Relaxed structures from a DFT study of Sn on Hf's site in HfSiO4 (I41/amd)

They can include metastable forms and reference structures, such as a clean host or a free molecule. Learned potentials proposed many of the starting structures, and made any amorphous part.

A periodic cell (Hf29O120Si30Sn, charge +1, net moment 1 μB), relaxed in HSE06:
180
Lattice="9.8859 3.2953 8.9375 3.2953 -9.8859 -8.9375 -3.2953 9.8859 -8.9375" pbc="T T T"
O 0.003 1.227 -15.965
Si 0.004 0.006 -14.892
O 1.216 -3.296 -14.484
O 1.215 0.003 -13.812
Hf 3.293 -0.008 -13.404
Si 0.002 3.302 -13.399
O 3.297 -2.092 -13.02
O 3.286 2.071 -12.984
O 0.004 2.079 -12.338
O 0.005 4.5 -12.309
Si 3.296 -3.31 -11.963
Si 3.295 3.289 -11.917
O 2.083 -0.064 -11.478
O 4.504 -0.062 -11.48
O -2.09 6.593 -11.481
O 2.081 -3.314 -10.883
O 4.508 -3.316 -10.88
O 2.085 3.291 -10.836
O 4.506 3.29 -10.838
Si 3.296 -6.608 -10.44
Si 3.295 -0.075 -10.404
Hf -0.006 3.285 -10.423
Hf 6.594 3.297 -10.428
O 6.594 -1.212 -10.014
O 0.002 1.207 -10.016
O 6.589 1.213 -10.014
O 0.001 5.373 -10
O 3.299 1.171 -9.355
O 3.302 5.38 -9.352
O 3.299 -7.8 -9.344
O 3.292 -5.398 -9.343
O 3.3 -1.273 -9.262
Sn 3.282 -3.371 -9.076
Hf 3.294 3.312 -8.956
Si 0.005 0 -8.933
Si 6.595 0.001 -8.939
Si 0.001 6.589 -8.928
O 1.25 -3.277 -8.554
O 5.314 -3.249 -8.537
O 1.213 3.284 -8.529
O 5.374 3.289 -8.522
O 7.804 3.3 -8.529
O 5.368 -6.583 -7.864
O 5.377 0.001 -7.864
O 7.801 0 -7.857
O -1.214 6.589 -7.859
O 1.216 6.59 -7.86
O 1.213 0.021 -7.849
Si 6.536 -3.287 -7.452
Hf 3.318 0.1 -7.462
Si -0.002 3.283 -7.454
Si 6.592 3.299 -7.45
Hf 3.295 -6.596 -7.439
Hf 3.302 6.602 -7.449
O 3.297 -4.352 -7.095
O 3.278 2.109 -7.034
O 9.89 2.093 -7.034
O 3.299 4.522 -7.042
O 3.11 -1.877 -6.71
O 6.554 -4.503 -6.38
O 6.546 -2.079 -6.37
O 0.009 2.069 -6.374
O 6.597 2.088 -6.373
O -0.002 4.496 -6.383
O 6.597 4.514 -6.376
O 0.002 8.677 -6.375
Hf 6.59 -6.588 -5.96
Hf 6.61 0.008 -5.956
Si 3.297 3.327 -5.955
Hf 0.003 6.586 -5.976
Hf 6.589 6.592 -5.96
Si 3.263 -3.303 -5.876
O 4.499 -6.554 -5.553
O 8.683 6.631 -5.551
O 2.123 -0.096 -5.544
O 8.68 0 -5.548
O 4.539 0.077 -5.538
O 2.086 6.592 -5.548
O 4.512 6.598 -5.549
O 4.501 -3.321 -4.858
O 8.664 -3.297 -4.886
O 2.083 3.304 -4.885
O 4.51 3.302 -4.886
O 8.677 3.3 -4.881
O 2.078 9.892 -4.877
O 2.062 -3.361 -4.822
Hf 6.592 -3.297 -4.464
Si 9.891 -0.002 -4.471
Hf -0.002 3.285 -4.484
Hf 6.597 3.297 -4.47
Si 3.299 6.593 -4.474
Si 3.36 -0.018 -4.446
O 6.594 -5.384 -4.057
O 6.587 -1.211 -4.054
O 0.038 1.191 -4.075
O 0 5.362 -4.085
O 6.598 5.379 -4.057
O 6.578 7.8 -4.05
O 6.611 1.216 -4.05
O 9.881 -5.38 -3.394
O 3.339 -1.232 -3.389
O 9.883 -1.217 -3.399
O 3.271 1.207 -3.401
O 9.882 1.209 -3.392
O 3.304 5.379 -3.399
O 3.3 7.803 -3.394
Hf 9.884 -3.298 -2.981
Si 0.01 -0.013 -2.982
Si 6.592 0.002 -2.977
Hf 3.297 3.302 -2.981
Hf 9.884 3.29 -2.975
Si 6.59 6.586 -2.976
Hf 3.289 9.885 -2.974
Hf 3.294 -3.313 -2.934
O 5.382 -3.299 -2.557
O 7.806 -3.292 -2.566
O 11.972 -3.309 -2.575
O 1.213 3.292 -2.572
O 5.376 3.293 -2.567
O 7.804 3.297 -2.564
O 5.37 9.882 -2.561
O 1.219 -0.018 -1.903
O 5.377 0.01 -1.903
O 7.801 -0.005 -1.896
O 5.376 6.584 -1.898
O 7.799 6.59 -1.898
Si 6.597 -3.291 -1.488
Hf 3.298 0.001 -1.475
Hf 9.872 0.001 -1.5
Si 6.589 3.294 -1.491
Hf 3.303 6.597 -1.5
Si 6.579 9.883 -1.479
O 9.888 -4.507 -1.076
O 3.296 -2.084 -1.066
O 9.899 -2.081 -1.08
O 3.291 2.087 -1.081
O 9.886 2.08 -1.07
O 3.278 4.515 -1.077
O 6.596 -2.079 -0.411
O 6.592 2.083 -0.413
O 6.581 4.506 -0.413
O 6.577 8.67 -0.405
O 6.577 11.097 -0.405
Si 9.893 -3.292 -0.002
Hf 6.599 0.003 0.006
Si 3.286 3.3 -0.004
Hf 6.576 6.589 0.006
Hf 6.591 13.176 0
O 2.085 0.007 0.413
O 4.511 0.007 0.414
O 8.707 -0.004 0.411
O 4.457 6.591 0.41
O 8.666 6.575 0.413
O 8.682 -3.289 1.075
O 11.109 -3.288 1.074
O 4.497 3.298 1.074
O 8.672 3.289 1.079
Si 3.297 0.006 1.492
Si 9.925 -0.002 1.482
Hf 6.577 3.296 1.481
Hf 6.591 9.887 1.493
O 6.591 -1.205 1.903
O 6.593 1.216 1.903
O 6.575 5.376 1.899
O 6.579 7.799 1.902
O 9.914 -1.212 2.56
O 3.289 1.218 2.568
O 9.91 1.207 2.563
Si 6.585 0.005 2.981
Hf 9.844 3.279 2.97
Si 6.582 6.587 2.977
O 5.372 3.294 3.39
O 7.795 3.293 3.393
O 7.799 6.578 4.049
O 7.798 0 4.055
Hf 9.863 -0.012 4.483
Si 6.579 3.293 4.47
O 9.88 2.071 4.877
O 6.583 2.08 5.545
O 8.679 3.302 7.026

A periodic cell (Hf29O120Si30Sn), relaxed in HSE06:
180
Lattice="9.8859 3.2953 8.9375 3.2953 -9.8859 -8.9375 -3.2953 9.8859 -8.9375" pbc="T T T"
O 0.001 1.213 -15.975
Si 0.001 0.002 -14.897
O 1.21 -3.296 -14.486
O 1.213 0.002 -13.82
Hf 3.297 -0.004 -13.409
Si 0 3.292 -13.402
O 3.295 -2.085 -13.004
O 3.296 2.076 -12.99
O 0 2.08 -12.326
O 0 4.505 -12.327
Si 3.295 -3.296 -11.925
Hf 0 -0.002 -11.916
Si 3.295 3.289 -11.916
O 2.084 -0.021 -11.501
O 4.508 -0.02 -11.502
O -2.084 6.592 -11.499
O 2.076 -3.296 -10.859
O 4.514 -3.296 -10.859
O 2.083 3.287 -10.838
O 4.507 3.287 -10.838
Si 3.295 -6.561 -10.426
Si 3.296 -0.03 -10.426
Hf -0.003 3.293 -10.426
Hf 6.59 3.295 -10.426
O 6.59 -1.212 -10.016
O 0 1.21 -10.013
O 6.589 1.212 -10.014
O -0.001 5.377 -10.012
O 3.296 5.371 -9.351
O 3.295 -7.776 -9.35
O 3.295 -5.353 -9.332
O 3.295 -1.238 -9.332
O 3.295 1.184 -9.35
Hf 3.297 -9.876 -8.939
Sn 3.295 -3.296 -8.938
Si 0 -0.002 -8.937
Si 6.588 -0.001 -8.938
Hf 3.294 3.284 -8.939
Si 0 6.59 -8.938
O 1.238 -3.296 -8.544
O 5.352 -3.296 -8.544
O 1.209 3.29 -8.525
O 5.377 3.292 -8.524
O 7.803 3.298 -8.524
O 5.379 -6.591 -7.859
O 1.211 -0.001 -7.859
O 5.378 0 -7.86
O 7.801 -0.001 -7.862
O -1.214 6.591 -7.863
O 1.213 6.59 -7.863
Si -0.005 3.293 -7.45
Hf 3.296 -6.586 -7.44
Si 6.561 -3.296 -7.449
Hf 3.294 -0.006 -7.44
Si 6.59 3.295 -7.448
Hf 3.297 6.587 -7.449
O 3.295 -4.515 -7.016
O 3.295 -2.076 -7.016
O 3.294 2.081 -7.037
O 9.887 2.085 -7.036
O 3.294 4.504 -7.036
O 6.571 -4.509 -6.374
O 6.57 -2.084 -6.374
O -0.004 2.082 -6.373
O 6.591 2.082 -6.372
O -0.002 4.506 -6.376
O 6.59 4.507 -6.372
O 0.002 8.674 -6.376
Hf 6.59 -6.593 -5.958
Hf 0 0.001 -5.958
Hf 6.588 0 -5.959
Si 3.294 3.293 -5.959
Hf 0 6.59 -5.963
Hf 6.592 6.59 -5.959
Si 3.295 -3.296 -5.95
O 4.509 -6.597 -5.539
O 2.081 0.005 -5.539
O 4.508 0.004 -5.54
O 8.671 -0.001 -5.549
O 2.085 6.59 -5.548
O 4.51 6.59 -5.549
O 8.673 6.585 -5.54
O 2.084 -3.295 -4.871
O 4.506 -3.296 -4.871
O 8.667 -3.297 -4.885
O 2.081 3.292 -4.883
O 4.507 3.292 -4.884
O 8.674 3.297 -4.884
O 2.087 9.886 -4.884
Hf 6.587 -3.297 -4.466
Si 3.295 0.002 -4.465
Si 9.883 -0.001 -4.473
Hf -0.002 3.299 -4.471
Hf 6.59 3.295 -4.469
Si 3.298 6.591 -4.473
O 6.591 -5.383 -4.053
O 6.593 -1.214 -4.055
O -0.002 1.218 -4.053
O 6.593 1.211 -4.054
O -0.001 5.379 -4.066
O 6.588 5.378 -4.054
O 6.588 7.804 -4.055
O 9.885 -5.379 -3.393
O 3.295 -1.211 -3.389
O 9.88 -1.214 -3.398
O 3.295 1.214 -3.389
O 9.881 1.212 -3.398
O 3.3 5.378 -3.398
O 3.301 7.804 -3.398
Hf 3.295 -3.296 -2.975
Hf 9.884 -3.295 -2.979
Si 0 0.005 -2.978
Si 6.592 -0.001 -2.978
Hf 3.295 3.297 -2.978
Si 6.588 6.591 -2.978
Hf 3.297 9.885 -2.979
O 5.379 -3.298 -2.562
O 7.803 -3.299 -2.565
O 11.968 -3.276 -2.564
O 1.211 3.315 -2.564
O 5.378 3.294 -2.566
O 7.803 3.295 -2.566
O 5.377 9.889 -2.565
O 1.212 0.008 -1.901
O 5.381 -0.002 -1.901
O 7.804 -0.002 -1.9
O 5.377 6.592 -1.9
O 7.8 6.591 -1.902
Si 6.592 -3.301 -1.487
Hf 3.298 0.001 -1.488
Hf 9.891 -0.001 -1.498
Si 6.59 3.295 -1.49
Hf 3.29 6.591 -1.498
Si 6.588 9.89 -1.487
O 9.887 -4.509 -1.076
O 3.295 -2.082 -1.075
O 9.886 -2.085 -1.078
O 3.295 2.084 -1.075
O 9.885 2.082 -1.078
O 3.295 4.508 -1.078
O 6.595 -2.087 -0.412
O 6.593 2.082 -0.414
O 6.588 4.508 -0.414
O 6.586 8.676 -0.412
O 6.589 11.104 -0.413
Si 9.888 -3.296 0
Hf 6.601 -0.002 0.001
Si 3.295 3.297 0
Hf 6.58 6.592 0.001
O 2.086 0.004 0.412
O 4.514 0.001 0.413
O 8.701 -0.001 0.412
O 4.48 6.59 0.412
O 8.667 6.589 0.413
O 8.675 -3.296 1.075
O 11.098 -3.296 1.078
O 4.508 3.296 1.076
O 8.673 3.294 1.076
Si 3.3 0.001 1.487
Si 9.915 0 1.488
Hf 6.59 3.295 1.489
Hf 6.588 9.889 1.488
O 6.598 -1.213 1.901
O 6.598 1.211 1.901
O 6.583 5.379 1.901
O 6.582 7.802 1.901
O 9.906 -1.212 2.564
O 3.299 1.212 2.565
O 9.905 1.212 2.564
Si 6.596 -0.001 2.978
Si 6.585 6.59 2.978
O 5.378 3.294 3.393
O 7.803 3.296 3.393
O 7.809 0.001 4.053
O 7.799 6.589 4.053
Hf 9.889 0.001 4.471
Si 6.59 3.295 4.469
O 9.885 2.086 4.884
O 6.591 2.082 5.545
O 8.674 3.303 7.037

A periodic cell (Hf29O120Si30Sn, charge -2), relaxed in HSE06:
180
Lattice="9.8859 3.2953 8.9375 3.2953 -9.8859 -8.9375 -3.2953 9.8859 -8.9375" pbc="T T T"
O -0.004 1.201 -15.982
O 1.205 -3.293 -14.482
O 1.206 0.001 -13.825
Hf 3.289 -0.001 -13.407
Si 0 3.279 -13.4
O 3.294 -2.074 -13.052
O 3.314 2.095 -12.981
O 0.008 2.077 -12.308
O -0.003 4.5 -12.331
Si 3.295 -3.296 -11.969
Si 3.302 3.319 -11.918
O 2.083 0.033 -11.519
O 4.503 0.024 -11.514
O -2.085 6.583 -11.485
O 1.972 -3.294 -11.069
O 4.618 -3.297 -11.069
O 2.083 3.352 -10.856
O 4.522 3.358 -10.855
Si 3.297 -6.696 -10.431
Si 3.292 0.104 -10.431
Hf 0.015 3.292 -10.433
Hf 6.59 3.295 -10.429
O 6.607 -1.199 -10.033
O 0.011 1.216 -10.001
O 6.574 1.218 -10.01
O -0.002 5.376 -10.01
O 3.291 -7.958 -9.429
O 3.299 1.367 -9.429
O 3.303 -5.586 -9.29
O 3.287 -1.005 -9.29
O 3.306 5.406 -9.342
Sn 3.295 -3.296 -8.937
Si 0.001 -0.005 -8.935
Si 6.586 -0.002 -8.94
Hf 3.303 3.337 -8.931
Si 0 6.59 -8.938
O 5.586 -3.287 -8.585
O 1.227 3.305 -8.524
O 5.382 3.31 -8.522
O 7.799 3.28 -8.522
O 7.807 -0.012 -7.874
O -1.214 6.591 -7.865
O 1.214 6.589 -7.865
O 5.392 -6.607 -7.842
O 1.198 0.016 -7.842
O 5.39 0.017 -7.845
Si 0.017 3.289 -7.45
Hf 3.296 -6.574 -7.44
Si 6.695 -3.293 -7.444
Hf 3.294 -0.017 -7.44
Si 6.59 3.295 -7.446
Hf 3.298 6.606 -7.442
O 3.298 2.093 -7.044
O 9.877 2.067 -7.018
O 3.304 4.522 -7.018
O 3.293 -4.619 -6.806
O 3.297 -1.973 -6.806
O 6.615 -4.503 -6.361
O 6.624 -2.083 -6.356
O -0.001 2.081 -6.369
O 6.603 2.084 -6.372
O 0.006 4.506 -6.39
O 6.578 4.506 -6.372
O -0.007 8.675 -6.39
Hf 6.585 -6.584 -5.953
Hf 0.004 -0.008 -5.953
Hf 6.585 -0.001 -5.958
Si 3.301 3.292 -5.961
Si 9.879 3.298 -5.961
Hf 0 6.59 -5.965
Hf 6.596 6.591 -5.958
Si 3.295 -3.296 -5.906
O 8.668 -0.009 -5.567
O 4.513 6.599 -5.567
O 4.525 -6.654 -5.511
O 2.065 0.062 -5.511
O 4.526 0.066 -5.508
O 8.654 6.524 -5.508
O 2.09 6.588 -5.545
O 8.685 -3.315 -4.894
O 2.088 3.294 -4.888
O 4.514 3.274 -4.886
O 8.666 3.316 -4.886
O 2.07 9.886 -4.873
O 2.074 -3.297 -4.823
O 4.516 -3.295 -4.823
Hf 6.59 -3.29 -4.469
Si 3.295 0.015 -4.463
Si 9.87 -0.001 -4.475
Hf 0.006 3.295 -4.469
Hf 6.59 3.295 -4.469
Si 3.31 6.591 -4.475
O 6.59 -5.366 -4.065
O 6.591 -1.207 -4.05
O 6.612 1.219 -4.051
O 0 5.369 -4.115
O 6.569 5.371 -4.051
O 6.589 7.797 -4.05
O -0.02 1.2 -4.043
O 9.901 -5.378 -3.395
O 3.297 -1.206 -3.393
O 9.823 -1.231 -3.427
O 3.286 1.218 -3.371
O 9.819 1.231 -3.43
O 3.361 5.359 -3.43
O 3.357 7.821 -3.427
Hf 3.295 -3.296 -2.973
Hf 9.893 -3.291 -2.985
Si 6.593 0.006 -2.977
Hf 3.295 3.3 -2.98
Hf 9.886 3.29 -2.98
Si 6.587 6.584 -2.977
Hf 3.288 9.881 -2.985
O 7.804 -3.296 -2.568
O 11.973 -3.321 -2.577
O 1.212 3.262 -2.581
O 5.379 3.282 -2.566
O 7.801 3.307 -2.566
O 5.376 9.886 -2.568
O 5.379 -3.289 -2.547
O 1.212 -0.057 -1.918
O 5.363 0.009 -1.92
O 7.792 0.003 -1.893
O 5.388 6.587 -1.893
O 7.818 6.581 -1.92
Si 6.597 -3.278 -1.488
Hf 3.279 0.002 -1.495
Hf 9.902 -0.002 -1.498
Si 6.59 3.295 -1.491
Hf 3.278 6.592 -1.498
Si 6.584 9.868 -1.488
O 9.901 -4.514 -1.072
O 3.296 -2.082 -1.072
O 9.869 -2.098 -1.095
O 3.283 2.079 -1.064
O 9.868 2.095 -1.092
O 3.313 4.495 -1.092
O 6.58 -2.068 -0.414
O 6.575 2.086 -0.416
O 6.606 4.503 -0.416
O 6.6 8.658 -0.414
O 6.579 11.07 -0.404
Si 9.89 -3.294 -0.003
Hf 6.548 0.008 -0.007
Si 3.293 3.3 0.003
Hf 6.632 6.582 -0.007
Hf 6.582 13.139 0.007
O 2.067 -0.01 0.414
O 4.48 0.01 0.404
O 10.89 -0.009 0.353
O 8.701 6.579 0.404
O 8.518 0.004 0.491
O 4.662 6.586 0.491
O 8.669 -3.284 1.063
O 11.085 -3.313 1.092
O 4.513 3.311 1.072
O 8.668 3.279 1.072
Si 3.277 0.006 1.487
Si 9.781 -0.003 1.493
Hf 6.59 3.295 1.492
Hf 6.588 9.87 1.495
O 6.534 -1.213 1.918
O 6.527 1.226 1.917
O 6.653 5.363 1.917
O 6.647 7.803 1.918
O 9.852 -1.213 2.581
O 3.295 1.213 2.568
O 9.861 1.207 2.577
Si 6.567 0.007 2.98
Si 6.614 6.583 2.98
O 5.377 3.31 3.395
O 7.803 3.279 3.395
O 7.79 0.019 4.043
O 7.815 6.59 4.065
Hf 9.886 -0.006 4.469
Si 6.59 3.295 4.469
O 9.886 2.07 4.873
O 6.575 2.082 5.542
Si 9.878 3.271 5.957
O 8.659 3.232 7.02

A periodic cell (Hf29O120Si30Sn, charge +1, net moment 1 μB), relaxed in DD-r2SCAN (26.9% exact exchange):
180
Lattice="9.8282 3.2761 8.9057 3.2761 -9.8282 -8.9057 -3.2761 9.8282 -8.9057" pbc="T T T"
O 0.005 1.217 -15.904
Si 0.005 0.003 -14.838
O 1.208 -3.278 -14.43
O 1.21 0.002 -13.766
Hf 3.274 -0.007 -13.355
Si 0.002 3.281 -13.351
O 3.277 -2.077 -12.971
O 3.268 2.057 -12.933
O 0.004 2.066 -12.296
O 0 4.479 -12.272
Si 3.277 -3.29 -11.926
Si 3.276 3.27 -11.874
O 2.07 -0.067 -11.429
O 4.478 -0.064 -11.431
O -2.076 6.554 -11.441
O 2.068 -3.295 -10.851
O 4.481 -3.296 -10.847
O 2.071 3.274 -10.803
O 4.481 3.27 -10.802
Si 3.278 -6.571 -10.405
Si 3.274 -0.078 -10.359
Hf -0.007 3.268 -10.386
Hf 6.556 3.278 -10.39
O 6.55 -1.207 -9.972
O 0.001 1.202 -9.977
O 6.546 1.207 -9.972
O 0.001 5.344 -9.962
O 3.28 -7.757 -9.316
O 3.275 -5.363 -9.321
O 3.278 1.165 -9.321
O 3.283 5.35 -9.323
O 3.278 -1.274 -9.227
Sn 3.262 -3.357 -9.062
Si 0.003 -0.001 -8.904
Si 6.55 0 -8.904
Hf 3.275 3.295 -8.925
Si 0 6.554 -8.898
Hf -3.274 9.822 -8.906
O 1.259 -3.26 -8.516
O 5.264 -3.228 -8.494
O 1.207 3.267 -8.496
O 5.341 3.273 -8.488
O 7.76 3.28 -8.493
O 5.337 -6.545 -7.839
O 1.212 0.016 -7.834
O 5.337 0 -7.837
O 7.752 -0.001 -7.832
O -1.21 6.553 -7.837
O 1.211 6.556 -7.837
Hf 3.279 -6.564 -7.416
Si 6.492 -3.268 -7.426
Hf 3.287 0.116 -7.423
Si -0.003 3.267 -7.43
Si 6.553 3.28 -7.423
Hf 3.283 6.567 -7.423
O 3.284 -4.363 -7.071
O 3.264 2.108 -7.01
O 9.833 2.076 -7.005
O 3.279 4.505 -7.013
O 3.132 -1.92 -6.714
O 6.516 -4.479 -6.362
O 6.502 -2.066 -6.35
O 0.009 2.06 -6.357
O 6.554 2.074 -6.354
O -0.002 4.475 -6.367
O 6.559 4.489 -6.357
O 0.002 8.626 -6.357
Hf 0.002 6.549 -5.957
Hf 6.555 -6.55 -5.939
Hf 6.563 0.008 -5.933
Si 3.278 3.315 -5.933
Hf 6.552 6.554 -5.939
Si 3.259 -3.346 -5.849
O 4.477 -6.518 -5.526
O 2.099 -0.065 -5.533
O 8.623 -0.001 -5.524
O 4.499 0.067 -5.516
O 2.072 6.557 -5.524
O 4.487 6.562 -5.525
O 8.632 6.591 -5.528
O 8.614 -3.278 -4.874
O 2.07 3.287 -4.873
O 4.486 3.287 -4.872
O 8.624 3.279 -4.868
O 2.065 9.835 -4.862
O 2.052 -3.332 -4.822
O 4.484 -3.325 -4.84
Si 9.83 -0.003 -4.457
Hf -0.002 3.265 -4.47
Hf 6.558 3.278 -4.454
Si 3.279 6.557 -4.458
Hf 6.561 -3.279 -4.446
Si 3.306 -0.006 -4.441
O 0 5.329 -4.07
O 6.56 -5.351 -4.038
O 6.547 -1.206 -4.036
O 0.025 1.192 -4.049
O 6.566 1.211 -4.033
O 6.56 5.348 -4.039
O 6.541 7.759 -4.034
O 9.825 -5.347 -3.385
O 3.304 -1.222 -3.389
O 9.823 -1.211 -3.391
O 3.256 1.205 -3.386
O 9.823 1.203 -3.386
O 3.283 5.348 -3.391
O 3.28 7.761 -3.385
Hf 9.829 -3.279 -2.971
Si 0.007 -0.009 -2.971
Si 6.551 0.002 -2.967
Hf 3.278 3.281 -2.97
Hf 9.827 3.271 -2.964
Si 6.551 6.55 -2.966
Hf 3.268 9.829 -2.962
Hf 3.275 -3.285 -2.92
O 7.764 -3.271 -2.553
O 11.9 -3.287 -2.562
O 1.208 3.273 -2.56
O 5.344 3.277 -2.553
O 7.76 3.278 -2.551
O 5.35 -3.274 -2.543
O 5.336 9.826 -2.549
O 1.211 -0.013 -1.9
O 5.345 0.008 -1.899
O 7.757 -0.004 -1.895
O 5.342 6.548 -1.896
O 7.754 6.553 -1.896
Si 6.56 -3.268 -1.482
Hf 3.279 0.006 -1.475
Hf 9.814 0.001 -1.498
Si 6.552 3.277 -1.485
Hf 3.284 6.56 -1.498
Si 6.541 9.826 -1.476
O 9.83 -4.481 -1.068
O 3.276 -2.068 -1.061
O 9.845 -2.066 -1.072
O 3.275 2.077 -1.071
O 9.828 2.065 -1.063
O 3.256 4.494 -1.067
O 6.561 -2.062 -0.413
O 6.556 2.071 -0.415
O 6.545 4.484 -0.416
O 6.538 8.618 -0.41
O 6.54 11.034 -0.409
Si 9.836 -3.273 -0.002
Hf 6.562 0.006 0.006
Si 3.27 3.283 -0.002
Hf 6.535 6.551 0.006
O 2.072 0.008 0.415
O 4.488 0.009 0.417
O 8.661 -0.002 0.412
O 8.613 6.54 0.414
O 4.426 6.554 0.41
O 8.63 -3.268 1.067
O 11.047 -3.27 1.065
O 4.476 3.281 1.067
O 8.624 3.272 1.072
Si 3.279 0.007 1.485
Si 9.875 -0.001 1.475
Hf 6.546 3.278 1.479
Hf 6.548 9.829 1.486
O 6.554 -1.197 1.901
O 6.556 1.212 1.901
O 6.537 5.345 1.895
O 6.538 7.756 1.897
O 9.86 -1.206 2.545
O 9.862 1.202 2.548
O 3.271 1.213 2.555
Si 6.546 0.007 2.971
Hf 9.81 3.266 2.964
Si 6.545 6.55 2.965
O 5.343 3.275 3.383
O 7.757 3.274 3.385
O 7.755 0.002 4.036
O 7.755 6.543 4.029
Hf 9.803 -0.008 4.464
Si 6.548 3.274 4.454
O 9.828 2.06 4.865
O 6.546 2.067 5.523
O 8.625 3.28 7

A periodic cell (Hf29O120Si30Sn), relaxed in DD-r2SCAN (26.9% exact exchange):
180
Lattice="9.8282 3.2761 8.9057 3.2761 -9.8282 -8.9057 -3.2761 9.8282 -8.9057" pbc="T T T"
O 0.001 1.209 -15.913
Si 0.001 0.003 -14.843
O 1.204 -3.276 -14.43
O 1.208 0.003 -13.775
Hf 3.277 -0.004 -13.36
Si 0 3.274 -13.354
O 3.276 -2.071 -12.953
O 3.277 2.063 -12.939
O -0.001 2.067 -12.286
O 0 4.481 -12.286
Si 3.276 -3.276 -11.882
Hf 0 -0.002 -11.873
Si 3.275 3.27 -11.872
O 2.069 -0.022 -11.455
O 4.483 -0.021 -11.455
O -2.07 6.554 -11.454
O 2.063 -3.277 -10.822
O 4.488 -3.276 -10.822
O 2.068 3.267 -10.803
O 4.482 3.267 -10.803
Si 3.275 -6.519 -10.387
Si 3.276 -0.033 -10.387
Hf -0.004 3.274 -10.388
Hf 6.552 3.276 -10.389
O 6.551 -1.206 -9.975
O -0.001 1.205 -9.973
O 6.551 1.207 -9.974
O -0.001 5.344 -9.972
O 3.276 -7.729 -9.319
O 3.275 -5.313 -9.304
O 3.276 -1.24 -9.304
O 3.275 1.176 -9.319
O 3.277 5.337 -9.321
Hf 3.277 -9.816 -8.906
Sn 3.276 -3.276 -8.905
Si 0 -0.002 -8.905
Si 6.55 0 -8.906
Hf 3.274 3.263 -8.906
Si -0.001 6.552 -8.905
O 1.239 -3.276 -8.507
O 5.312 -3.277 -8.507
O 1.203 3.271 -8.49
O 5.344 3.273 -8.489
O 7.759 3.279 -8.489
O 5.345 -6.551 -7.835
O 1.206 -0.001 -7.835
O 5.344 -0.001 -7.836
O 7.757 0 -7.838
O -1.209 6.552 -7.839
O 1.207 6.552 -7.839
Hf 3.276 -6.546 -7.413
Si 6.518 -3.277 -7.424
Hf 3.275 -0.007 -7.413
Si -0.006 3.274 -7.423
Si 6.552 3.276 -7.421
Hf 3.277 6.548 -7.422
O 3.276 -4.489 -6.989
O 3.275 -2.064 -6.989
O 3.274 2.067 -7.008
O 9.829 2.073 -7.007
O 3.274 4.479 -7.007
O 6.531 -4.484 -6.355
O 6.53 -2.07 -6.356
O -0.004 2.068 -6.354
O 6.552 2.069 -6.353
O -0.003 4.482 -6.357
O 6.551 4.483 -6.353
O 0.002 8.622 -6.357
Hf 6.551 -6.554 -5.936
Si 3.276 -3.276 -5.929
Hf 0 0.001 -5.936
Hf 6.55 0 -5.937
Si 3.274 3.273 -5.938
Hf -0.001 6.552 -5.941
Hf 6.553 6.552 -5.937
O 4.484 -6.558 -5.515
O 2.067 0.005 -5.515
O 4.483 0.004 -5.516
O 8.618 0 -5.525
O 8.621 6.548 -5.516
O 2.071 6.552 -5.524
O 4.485 6.552 -5.525
O 2.07 -3.276 -4.858
O 4.481 -3.277 -4.858
O 8.614 -3.277 -4.871
O 2.067 3.273 -4.869
O 4.482 3.273 -4.87
O 8.621 3.279 -4.87
O 2.073 9.829 -4.871
Hf 6.548 -3.278 -4.45
Si 9.825 -0.001 -4.457
Hf -0.002 3.28 -4.455
Hf 6.552 3.276 -4.452
Si 3.278 6.552 -4.457
Si 3.275 0.002 -4.448
O 6.553 -5.35 -4.034
O 6.555 -1.209 -4.036
O -0.002 1.213 -4.034
O 6.554 1.206 -4.035
O -0.001 5.346 -4.047
O 6.549 5.346 -4.035
O 6.549 7.761 -4.036
O 9.827 -5.345 -3.384
O 3.275 -1.205 -3.381
O 9.822 -1.208 -3.39
O 3.276 1.209 -3.38
O 9.823 1.207 -3.389
O 3.28 5.345 -3.389
O 3.281 7.76 -3.39
Hf 3.276 -3.276 -2.964
Hf 9.826 -3.276 -2.968
Si 0 0.006 -2.967
Si 6.554 -0.001 -2.967
Hf 3.275 3.278 -2.967
Si 6.549 6.553 -2.967
Hf 3.277 9.828 -2.968
O 7.759 -3.28 -2.551
O 5.344 3.275 -2.552
O 7.759 3.276 -2.552
O 5.344 9.832 -2.551
O 5.345 -3.279 -2.548
O 11.896 -3.255 -2.55
O 1.206 3.298 -2.549
O 1.206 0.009 -1.898
O 5.348 -0.002 -1.898
O 7.761 -0.002 -1.897
O 5.342 6.554 -1.897
O 7.755 6.553 -1.898
Si 6.554 -3.282 -1.482
Hf 3.279 0.002 -1.482
Hf 9.834 -0.001 -1.492
Si 6.552 3.276 -1.484
Hf 3.269 6.553 -1.492
Si 6.55 9.834 -1.482
O 9.829 -4.484 -1.068
O 3.276 -2.068 -1.066
O 9.829 -2.07 -1.07
O 3.276 2.071 -1.067
O 9.828 2.068 -1.069
O 3.275 4.484 -1.069
O 6.557 -2.073 -0.415
O 6.555 2.068 -0.416
O 6.548 4.484 -0.416
O 6.547 8.625 -0.415
O 6.551 11.043 -0.415
Si 9.83 -3.276 0
Hf 6.564 -0.002 0.002
Si 3.275 3.278 0.001
Hf 6.539 6.554 0.002
O 2.072 0.005 0.415
O 4.49 0.001 0.416
O 8.651 0 0.414
O 4.452 6.552 0.414
O 8.613 6.551 0.416
O 8.622 -3.276 1.068
O 11.036 -3.276 1.07
O 4.483 3.277 1.069
O 8.62 3.275 1.069
Si 3.281 0.002 1.482
Si 9.861 0 1.482
Hf 6.552 3.276 1.484
Hf 6.55 9.832 1.483
O 6.56 -1.207 1.898
O 6.56 1.206 1.898
O 6.543 5.346 1.898
O 6.543 7.759 1.898
O 9.849 -1.206 2.55
O 3.279 1.207 2.552
O 9.848 1.207 2.551
Si 6.558 -0.001 2.968
Si 6.546 6.552 2.968
O 5.344 3.275 3.385
O 7.759 3.277 3.385
O 7.765 0.001 4.035
O 7.754 6.551 4.035
Hf 9.832 0.002 4.455
Si 6.552 3.276 4.453
O 9.827 2.073 4.872
O 6.553 2.069 5.522
O 8.622 3.285 7.008
